Relaxed surfaces of SrFe2S4 (I422)

Miller indices refer to the conventional cell with roughly a = 7.5 Å, c = 5.6 Å. A slab's termination, or an adsorbate's site, needn't be the most stable one. Unless it was free, the lattice is the bulk crystal's, which may come from another functional.

A (100) slab (6 Fe, 12 S and 3 Sr atoms), relaxed in r2SCAN:
21
Lattice="5.62 0 0 0 7.551 0 0 0 25.4149" pbc="T T F"
S 1.449 1.338 7.677
S 4.171 6.213 7.677
Fe 0 0 8.775
Fe 2.81 0 8.844
Sr 2.81 3.775 9.084
S 4.242 1.223 10.082
S 1.378 6.328 10.082
S 1.406 2.53 11.492
S 4.214 5.021 11.492
Sr 0 0 12.707
Fe 0 3.775 12.707
Fe 2.81 3.775 12.707
S 4.214 2.53 13.923
S 1.406 5.021 13.923
S 1.378 1.223 15.333
S 4.242 6.328 15.333
Sr 2.81 3.775 16.331
Fe 0 0 16.64
Fe 2.81 0 16.571
S 4.171 1.338 17.738
S 1.449 6.213 17.738

A (310) slab (10 Fe, 20 S and 5 Sr atoms), relaxed in r2SCAN with the first 12 atoms held:
35
Lattice="5.62 0 0 2.81 11.9391 0 0 0 28.068" pbc="T T F"
S 7.025 6.799 12.425
S 1.405 2.803 12.476
Sr 0 0 12.84
S 4.215 9.137 13.204
S 4.215 5.14 13.255
Fe 2.81 3.582 14.034
Fe 5.62 3.582 14.034
S 4.215 2.023 14.813
S 7.025 9.966 14.863
Sr 5.62 7.163 15.228
S 1.405 0.364 15.643
S 1.405 4.361 15.592
S 4.115 0.456 7.598
S 1.406 3.069 8.385
Sr 5.552 9.9 8.645
Fe 5.573 1.464 9.033
Fe 2.774 1.461 9.109
S 4.185 7.565 9.941
S 4.139 11.91 10.013
S 4.218 2.196 10.639
Sr 2.738 4.801 10.668
S 7.042 9.988 10.988
Fe 2.829 8.351 11.644
Fe 5.591 8.338 11.652
Fe 5.622 10.737 16.445
Fe 2.802 10.733 16.483
S 4.22 5.069 17.197
S 4.233 9.165 17.155
Sr 2.83 2.339 17.464
S 6.992 11.596 17.985
S 7.037 7.185 18.08
Fe 5.663 5.607 18.844
Fe 2.849 5.727 18.861
S 1.529 4.067 19.545
S 4.243 6.21 20.417

A (310) slab (10 Fe, 20 S and 5 Sr atoms, net moment 0.4 μB), relaxed in r2SCAN with the first 12 atoms held:
35
Lattice="5.62 0 0 2.81 11.9391 0 0 0 28.068" pbc="T T F"
S 7.025 6.799 12.425
S 1.405 2.803 12.476
Sr 0 0 12.84
S 4.215 9.137 13.204
S 4.215 5.14 13.255
Fe 2.81 3.582 14.034
Fe 5.62 3.582 14.034
S 4.215 2.023 14.813
S 7.025 9.966 14.863
Sr 5.62 7.163 15.228
S 1.405 0.364 15.643
S 1.405 4.361 15.592
S 4.125 0.45 7.594
S 1.417 3.067 8.387
Sr 5.557 9.913 8.627
Fe 5.583 1.46 9.031
Fe 2.784 1.456 9.108
S 4.194 7.567 9.947
S 4.149 11.906 10.015
S 4.227 2.189 10.639
Sr 2.742 4.786 10.67
S 7.045 9.979 10.981
Fe 2.832 8.348 11.645
Fe 5.595 8.339 11.653
Fe 5.619 10.737 16.446
Fe 2.8 10.737 16.483
S 4.23 5.055 17.194
S 4.228 9.17 17.156
Sr 2.825 2.347 17.47
S 6.99 11.6 17.983
S 7.02 7.215 18.062
Fe 5.659 5.644 18.839
Fe 2.844 5.743 18.834
S 1.506 4.091 19.525
S 4.253 6.31 20.37
